Relaxed point defects in Al2O3 (Pbcn)

Each is one defect in a periodic cell, named by the atoms that it adds and removes. Nearby atoms may have rearranged, and its site needn't be the most stable one. Unless it was free, the lattice is the bulk crystal's, which may come from another functional.

One interstitial Ni atom (Al32NiO48, charge +2), loosely relaxed in r2SCAN:
81
Lattice="0 9.5964 0 -7.0183 4.7982 -4.9391 -7.0183 4.7982 4.9391" pbc="T T T"
O -7.016 9.326 -3.735
O -7.067 14.108 -3.656
O -5.978 11.478 -2.981
O -4.62 4.253 -2.913
O -6.021 6.659 -2.941
O -4.639 9.106 -2.925
Al -7.701 10.736 -2.779
Al -9.828 13.24 -2.673
Al -7.819 5.974 -2.605
Al -9.781 8.358 -2.616
Al -6.29 8.401 -2.322
Al -4.32 10.783 -2.282
Al -6.239 13.191 -2.293
Al -4.452 6.062 -2.163
O -9.418 10.117 -2.116
O -8.12 7.718 -1.957
O -9.449 14.89 -1.96
O -8.173 12.419 -1.902
O -10.559 7.378 -1.252
O -10.558 12.265 -1.256
O -3.523 2.604 -1.23
O -7.019 5.027 -1.207
O -3.499 7.403 -1.188
O -7.111 9.897 -1.217
Al -9.11 11.278 -0.808
O -4.6 5.328 -0.461
O -5.95 7.716 -0.521
O -4.619 10.107 -0.499
O -12.972 12.487 -0.499
O -5.925 12.526 -0.498
O -11.626 14.875 -0.518
O -12.978 17.274 -0.497
O -11.582 10.063 -0.408
Al -0.783 3.58 -0.174
Al -7.776 8.364 -0.152
Al -2.742 10.802 -0.151
Al -2.775 6.049 -0.066
Al -0.781 8.403 -0.148
Al -7.698 13.325 -0.062
Al -9.762 15.567 -0.144
Al -4.264 3.585 0.149
Al -13.256 15.547 0.103
Al -6.262 6.012 0.207
Al -11.344 8.235 0.152
Al -4.303 8.401 0.157
Al -13.312 10.782 0.2
Al -6.219 10.794 0.169
Al -11.345 13.193 0.16
O -2.438 4.298 0.407
O -1.097 1.871 0.514
O -8.089 6.64 0.518
O -1.102 6.678 0.494
O -9.461 8.768 0.479
O -2.453 9.081 0.504
O -9.431 13.858 0.52
O -8.011 11.597 0.553
Ni -10.192 10.333 0.836
O -7.037 9.37 1.212
O -3.509 11.764 1.229
O -10.587 16.454 1.25
O -3.548 6.987 1.265
O -10.732 11.911 1.344
O -6.972 14.184 1.298
O -4.573 4.286 2.004
O -5.941 6.7 1.983
O -4.617 9.105 1.953
O -5.927 11.484 1.983
Al -9.75 8.249 2.322
Al -7.735 10.81 2.313
Al -7.772 5.97 2.358
Al -9.768 13.205 2.36
Al -4.309 6.009 2.647
Al -6.271 8.415 2.617
Al -4.281 10.807 2.617
O -9.443 10.107 2.655
Al -6.23 13.198 2.657
O -8.101 7.687 2.983
O -8.102 12.513 2.991
O -9.429 14.896 3.006
O -6.973 5.028 3.74
O -7.058 9.824 3.693

One interstitial Ni atom (Al32NiO48, charge +4), loosely relaxed in r2SCAN:
81
Lattice="0 9.5964 0 -7.0183 4.7982 -4.9391 -7.0183 4.7982 4.9391" pbc="T T T"
O -6.946 14.192 -3.677
O -7.071 9.369 -3.637
O -4.605 9.064 -3.075
O -4.595 4.235 -2.985
O -5.88 6.69 -2.974
O -5.927 11.447 -2.923
Al -9.77 13.198 -2.659
Al -7.796 5.987 -2.619
Al -9.736 8.376 -2.648
Al -7.757 10.728 -2.496
Al -4.355 5.945 -2.27
Al -6.245 8.367 -2.3
Al -4.25 10.784 -2.262
Al -6.242 13.194 -2.284
O -8.097 12.5 -2.127
O -8.083 7.691 -1.966
O -9.437 10.091 -2.034
O -9.454 14.908 -1.972
O -3.544 7.437 -1.296
O -10.567 12.217 -1.299
O -3.521 2.592 -1.214
O -7.035 5.032 -1.242
O -10.502 7.508 -1.194
O -6.957 9.775 -1.201
O -11.639 10.042 -0.555
O -4.614 5.308 -0.507
O -5.946 7.705 -0.455
O -4.58 10.097 -0.509
O -12.916 12.468 -0.473
O -5.949 12.511 -0.472
O -11.526 14.924 -0.533
O -13.035 17.176 -0.512
Al -9.901 10.76 -0.428
Al -2.8 6.001 -0.167
Al -7.732 8.379 -0.178
Al -7.803 13.263 -0.181
Al -9.733 15.621 -0.164
Al -0.787 3.583 -0.12
Al -2.746 10.812 -0.129
Al -0.798 8.534 0.024
Al -11.274 13.211 0.04
Al -4.256 3.587 0.139
Al -6.275 5.986 0.147
O -1.13 6.749 0.076
Al -4.284 8.384 0.132
O -8.175 11.46 0.073
Al -11.404 8.328 0.174
Al -13.26 10.788 0.155
Al -6.219 10.798 0.175
Al -13.005 15.353 0.427
O -1.062 1.856 0.499
O -2.426 4.28 0.479
O -8.119 6.701 0.512
O -2.44 9.11 0.525
O -9.478 13.836 0.472
O -9.354 9.195 0.575
O -3.499 6.987 1.191
O -3.501 11.768 1.245
O -7.036 14.186 1.213
O -10.545 16.547 1.231
O -7.106 9.502 1.283
O -10.367 11.523 1.251
Ni -8.709 10.66 1.572
O -4.537 4.34 1.898
O -4.651 9.097 1.946
O -5.972 6.677 1.977
O -5.89 11.566 2.075
Al -7.814 5.98 2.313
Al -9.838 13.212 2.271
Al -9.79 8.275 2.364
Al -4.319 6.056 2.495
O -8.253 12.282 2.462
Al -6.097 13.379 2.508
Al -6.283 8.407 2.64
Al -4.225 10.807 2.612
O -8.095 7.701 2.981
O -9.455 14.872 2.963
O -9.52 9.968 3.055
Al -7.178 11.303 3.389
O -7.065 4.9 3.687
O -6.876 9.714 3.848

One interstitial Ni atom (Al32NiO48), loosely relaxed in r2SCAN:
81
Lattice="0 9.5964 0 -7.0183 4.7982 -4.9391 -7.0183 4.7982 4.9391" pbc="T T T"
O -7.004 9.363 -3.723
O -7.012 14.158 -3.705
O -4.613 4.256 -2.95
O -5.918 6.673 -2.984
O -4.593 9.087 -2.979
O -5.925 11.476 -2.972
Al -7.774 10.799 -2.655
Al -7.776 5.978 -2.635
Al -9.741 8.395 -2.591
Al -9.749 13.21 -2.644
Al -6.242 8.396 -2.351
Al -4.268 5.989 -2.299
Al -4.291 10.764 -2.299
Al -6.253 13.205 -2.317
O -9.454 10.209 -2.115
O -8.077 7.695 -2.006
O -8.09 12.525 -1.991
O -9.427 14.906 -1.961
O -2.575 5.237 -1.706
O -10.555 7.385 -1.258
O -7.002 9.831 -1.288
O -10.538 12.283 -1.266
O -7.019 5.043 -1.235
O -3.51 7.447 -1.243
O -3.563 2.553 -1.146
O -5.933 7.689 -0.539
O -11.601 10.14 -0.525
O -4.6 10.081 -0.502
O -12.944 12.52 -0.497
O -5.93 12.516 -0.509
O -11.591 14.912 -0.48
O -12.937 17.321 -0.49
O -4.633 5.309 -0.427
Al -9.779 10.895 -0.32
Al -7.717 8.371 -0.224
Al -7.767 13.237 -0.163
Al -0.768 3.603 -0.132
Al -2.763 6.008 -0.088
Al -0.751 8.417 -0.142
Al -2.737 10.785 -0.117
Al -9.746 15.615 -0.146
O -9.396 9.038 -0.043
Al -11.227 8.411 0.146
Al -4.292 8.384 0.141
Al -6.257 10.782 0.096
Al -4.292 3.585 0.211
Al -6.26 5.984 0.155
Al -13.252 10.799 0.159
Al -11.292 13.202 0.159
Al -13.229 15.591 0.181
O -8.05 11.523 0.423
O -1.07 1.873 0.514
O -2.432 4.252 0.546
O -8.083 6.687 0.51
O -1.074 6.691 0.499
O -2.413 9.082 0.506
O -9.425 13.898 0.507
O -3.539 7.007 1.216
O -6.91 9.333 1.17
O -10.527 11.801 1.213
O -7.002 14.162 1.249
O -3.499 11.743 1.254
O -10.498 16.57 1.267
Ni -9.06 9.863 1.516
O -4.579 4.297 1.992
O -5.939 6.696 1.964
O -4.574 9.102 1.978
O -5.887 11.535 1.978
Al -7.779 5.985 2.323
Al -9.752 13.178 2.311
Al -7.521 10.936 2.427
Al -9.819 8.224 2.523
Al -4.289 6.037 2.578
Al -6.239 8.409 2.627
Al -4.241 10.802 2.632
Al -6.2 13.278 2.66
O -8.086 7.672 3.049
O -8.071 12.547 2.997
O -9.444 14.904 2.979
O -6.999 5.057 3.712
O -6.972 9.842 3.715

One interstitial Ni atom (Al32NiO48, charge -2), loosely relaxed in r2SCAN:
81
Lattice="0 9.5964 0 -7.0183 4.7982 -4.9391 -7.0183 4.7982 4.9391" pbc="T T T"
O -6.987 9.374 -3.719
O -6.975 14.168 -3.713
O -5.896 6.68 -3.014
O -4.584 9.151 -2.973
O -5.918 11.51 -2.972
O -4.58 4.32 -2.909
Al -7.772 5.955 -2.654
Al -7.756 10.835 -2.613
Al -9.765 13.231 -2.63
Al -6.206 8.403 -2.375
Al -9.73 8.456 -2.395
Al -4.217 6.041 -2.253
Al -4.256 10.864 -2.302
Al -6.211 13.231 -2.308
O -9.459 10.326 -2.177
O -8.044 7.648 -2.061
O -8.075 12.591 -2.062
O -9.399 14.901 -1.949
O -2.575 5.362 -1.505
O -6.961 9.803 -1.322
O -10.673 16.875 -1.304
O -3.478 2.649 -1.203
O -6.984 5.042 -1.247
O -3.558 7.527 -1.218
O -10.541 12.297 -1.228
O -5.925 7.588 -0.631
O -4.582 10.122 -0.522
O -11.591 10.151 -0.489
O -12.932 12.506 -0.481
O -5.895 12.516 -0.51
O -11.622 14.882 -0.468
O -12.968 17.311 -0.479
O -9.433 8.854 -0.434
O -4.627 5.292 -0.332
Al -7.682 8.252 -0.31
Al -9.832 10.919 -0.2
Al -7.783 13.248 -0.203
Al -9.784 15.605 -0.174
Al -0.769 3.58 -0.086
Al -0.762 8.427 -0.121
Al -2.745 10.801 -0.135
Al -2.81 5.976 0.104
Al -4.249 3.551 0.239
Al -6.252 5.941 0.174
Al -11.171 8.404 0.153
Al -4.378 8.42 0.155
Al -13.244 10.79 0.163
Al -6.318 10.784 0.17
O -8.079 11.541 0.178
Al -11.301 13.215 0.176
Al -13.223 15.588 0.19
O -1.069 1.85 0.509
O -8.073 6.625 0.492
O -1.093 6.692 0.513
O -2.399 9.107 0.521
O -9.436 13.913 0.511
O -2.424 4.209 0.652
O -6.678 9.134 1.012
Ni -8.604 9.727 1.041
O -3.6 7.063 1.249
O -3.55 11.703 1.22
O -7.013 14.125 1.246
O -10.506 16.587 1.222
O -10.542 11.865 1.265
O -5.946 6.672 1.975
O -4.547 9.106 2.019
O -5.998 11.473 1.98
O -4.586 4.279 2.065
Al -7.773 5.99 2.332
Al -9.795 13.236 2.338
Al -9.686 8.489 2.475
Al -4.304 6.045 2.623
Al -6.275 8.417 2.624
Al -4.338 10.804 2.585
Al -6.253 13.183 2.644
Al -8.011 10.814 2.724
O -8.136 12.576 3.028
O -9.434 14.939 2.977
O -8.027 7.663 3.089
O -6.993 5.041 3.711
O -6.989 9.81 3.761

One interstitial Ni atom (Al32NiO48, charge -1, atomic moments summing to 0.7 μB), loosely relaxed in r2SCAN:
81
Lattice="0 9.5964 0 -7.0183 4.7982 -4.9391 -7.0183 4.7982 4.9391" pbc="T T T"
O -7 9.364 -3.702
O -6.983 14.17 -3.707
O -5.909 6.68 -2.995
O -4.584 9.119 -2.974
O -5.917 11.494 -2.965
O -4.573 4.297 -2.947
Al -7.776 5.97 -2.64
Al -7.775 10.809 -2.63
Al -9.757 13.22 -2.636
Al -9.761 8.408 -2.529
Al -6.217 8.4 -2.351
Al -4.221 6.019 -2.292
Al -4.265 10.822 -2.296
Al -6.225 13.222 -2.311
O -9.462 10.245 -2.145
O -8.08 12.562 -2.055
O -8.087 7.673 -2.026
O -9.417 14.905 -1.956
O -2.526 5.344 -1.645
O -10.629 7.329 -1.293
O -6.989 9.81 -1.299
O -10.534 12.279 -1.252
O -3.51 2.619 -1.188
O -7.001 5.04 -1.242
O -3.534 7.489 -1.227
O -5.928 7.635 -0.596
O -11.61 10.144 -0.516
O -4.596 10.111 -0.507
O -12.929 12.505 -0.479
O -5.912 12.514 -0.501
O -11.598 14.894 -0.468
O -12.961 17.313 -0.476
O -4.619 5.302 -0.406
Al -7.723 8.308 -0.275
Al -9.805 10.875 -0.268
O -9.474 8.935 -0.216
Al -7.783 13.243 -0.191
Al -9.77 15.61 -0.158
Al -0.764 3.588 -0.098
Al -0.762 8.44 -0.117
Al -2.746 10.803 -0.128
Al -2.799 6.001 -0.014
Al -11.226 8.397 0.14
Al -4.333 8.407 0.148
Al -4.275 3.57 0.206
Al -6.253 5.968 0.158
Al -13.243 10.797 0.164
Al -6.321 10.78 0.157
O -8.088 11.536 0.235
Al -11.285 13.196 0.164
Al -13.205 15.578 0.218
O -1.079 1.865 0.524
O -8.083 6.651 0.496
O -1.081 6.689 0.488
O -2.412 9.103 0.518
O -9.434 13.904 0.512
O -2.433 4.236 0.581
O -6.766 9.184 1.075
O -3.567 7.03 1.231
Ni -8.645 9.778 1.217
O -3.551 11.729 1.236
O -10.528 11.818 1.235
O -7.014 14.147 1.242
O -10.502 16.584 1.246
O -4.593 4.284 2.013
O -5.937 6.676 1.964
O -4.558 9.099 2
O -6.012 11.484 2.026
Al -7.779 5.988 2.328
Al -9.782 13.214 2.324
Al -9.729 8.379 2.479
Al -4.295 6.036 2.598
Al -6.254 8.398 2.63
Al -4.307 10.797 2.615
Al -6.236 13.244 2.648
Al -7.771 10.918 2.725
O -8.119 12.616 3.037
O -9.446 14.93 2.978
O -8.043 7.663 3.081
O -6.994 5.059 3.715
O -6.952 9.795 3.782

One interstitial Ni atom (Al32NiO48, charge +1, atomic moments summing to 1 μB), loosely relaxed in r2SCAN:
81
Lattice="0 9.5964 0 -7.0183 4.7982 -4.9391 -7.0183 4.7982 4.9391" pbc="T T T"
O -7.019 9.331 -3.728
O -7.064 14.103 -3.659
O -5.986 11.488 -2.975
O -4.604 4.265 -2.934
O -6 6.658 -2.949
O -4.658 9.133 -2.929
Al -7.714 10.739 -2.766
Al -9.829 13.227 -2.676
Al -7.807 5.972 -2.612
Al -9.77 8.362 -2.631
Al -6.283 8.401 -2.319
Al -4.321 10.796 -2.285
Al -6.224 13.203 -2.295
Al -4.393 6.071 -2.198
O -9.415 10.116 -2.109
O -8.111 7.71 -1.959
O -9.446 14.889 -1.968
O -8.182 12.414 -1.888
O -10.55 7.387 -1.257
O -10.572 12.275 -1.272
O -3.521 2.612 -1.228
O -7.016 5.023 -1.214
O -3.518 7.439 -1.191
O -7.097 9.89 -1.215
Al -9.134 11.278 -0.772
O -4.606 5.327 -0.476
O -5.956 7.72 -0.508
O -11.707 10.027 -0.512
O -4.618 10.111 -0.493
O -12.976 12.491 -0.494
O -5.915 12.53 -0.506
O -11.619 14.876 -0.521
O -12.981 17.267 -0.5
Al -0.782 3.58 -0.167
Al -0.789 8.396 -0.151
Al -2.746 10.8 -0.152
Al -2.757 6.014 -0.136
Al -7.771 8.362 -0.141
Al -7.694 13.326 -0.066
Al -9.758 15.581 -0.142
Al -11.335 8.271 0.131
Al -13.25 15.551 0.112
Al -4.263 3.588 0.156
Al -6.25 6.006 0.201
Al -4.302 8.395 0.159
Al -13.309 10.765 0.167
Al -6.223 10.801 0.182
Al -11.338 13.189 0.166
O -1.093 1.867 0.516
O -2.436 4.272 0.458
O -8.075 6.623 0.516
O -1.099 6.672 0.493
O -9.408 8.741 0.512
O -2.451 9.08 0.505
O -9.416 13.877 0.509
O -7.972 11.608 0.56
Ni -10.221 10.326 0.763
O -3.539 6.964 1.244
O -7.037 9.375 1.23
O -3.509 11.749 1.229
O -10.599 16.464 1.242
O -10.681 11.953 1.343
O -6.964 14.179 1.295
O -4.615 9.098 1.948
O -4.573 4.274 1.973
O -5.942 6.694 1.986
O -5.92 11.483 1.994
Al -7.788 5.971 2.344
Al -9.755 8.291 2.334
Al -7.768 10.799 2.335
Al -9.781 13.214 2.353
Al -6.267 8.41 2.624
Al -4.277 10.804 2.618
Al -4.309 5.992 2.651
Al -6.231 13.198 2.662
O -9.46 10.105 2.902
O -8.103 7.687 2.987
O -8.115 12.507 2.989
O -9.455 14.906 2.996
O -7.051 5.016 3.734
O -7.034 9.818 3.7

One interstitial Ni atom (Al32NiO48, charge +3, atomic moments summing to 1 μB), loosely relaxed in r2SCAN:
81
Lattice="0 9.5964 0 -7.0183 4.7982 -4.9391 -7.0183 4.7982 4.9391" pbc="T T T"
O -6.96 14.182 -3.692
O -7.07 9.362 -3.641
O -4.618 9.088 -3.056
O -4.602 4.248 -2.99
O -5.922 6.684 -2.968
O -5.93 11.449 -2.926
Al -9.775 13.195 -2.658
Al -7.789 5.992 -2.623
Al -9.744 8.37 -2.645
Al -7.768 10.731 -2.516
Al -4.354 5.972 -2.296
Al -6.258 8.37 -2.29
Al -4.254 10.792 -2.26
Al -6.246 13.195 -2.298
O -8.098 12.498 -2.122
O -8.097 7.696 -1.961
O -9.444 10.088 -2.025
O -9.441 14.906 -1.978
O -3.544 7.442 -1.294
O -10.551 12.207 -1.303
O -3.521 2.605 -1.226
O -7.031 5.028 -1.249
O -10.523 7.472 -1.216
O -6.974 9.782 -1.212
O -11.64 10.044 -0.563
O -4.615 5.308 -0.514
O -5.944 7.701 -0.477
O -4.583 10.1 -0.507
O -12.917 12.458 -0.474
O -5.948 12.504 -0.475
O -11.513 14.88 -0.526
O -13.028 17.174 -0.509
Al -9.888 10.758 -0.385
Al -2.806 5.994 -0.17
Al -7.749 8.393 -0.158
Al -7.796 13.259 -0.189
Al -9.735 15.606 -0.164
Al -0.782 3.578 -0.127
Al -2.749 10.812 -0.137
Al -0.8 8.523 -0.013
Al -4.263 3.584 0.134
Al -6.271 5.992 0.139
O -1.13 6.731 0.11
Al -4.287 8.385 0.132
Al -13.262 10.781 0.149
O -8.151 11.471 0.118
Al -11.255 13.145 0.08
Al -11.355 8.344 0.163
Al -6.238 10.777 0.186
Al -12.978 15.337 0.432
O -1.072 1.858 0.496
O -2.43 4.275 0.487
O -8.12 6.698 0.507
O -2.439 9.102 0.512
O -9.458 13.845 0.477
O -9.402 9.162 0.552
O -3.5 6.975 1.19
O -10.452 11.623 1.215
O -3.508 11.761 1.237
O -7.025 14.198 1.195
O -10.554 16.539 1.226
O -7.056 9.437 1.255
Ni -8.673 10.698 1.629
O -4.552 4.325 1.903
O -4.61 9.09 1.949
O -5.962 6.682 1.97
O -5.898 11.546 2.072
Al -7.81 5.99 2.306
Al -9.785 8.296 2.34
Al -9.828 13.218 2.274
Al -4.313 6.043 2.514
Al -6.137 13.365 2.501
Al -6.27 8.414 2.615
Al -4.22 10.801 2.616
O -8.206 12.393 2.568
O -8.097 7.705 2.98
O -9.457 14.888 2.965
O -9.532 9.989 3.058
Al -7.175 11.296 3.407
O -7.054 4.93 3.685
O -6.866 9.706 3.848
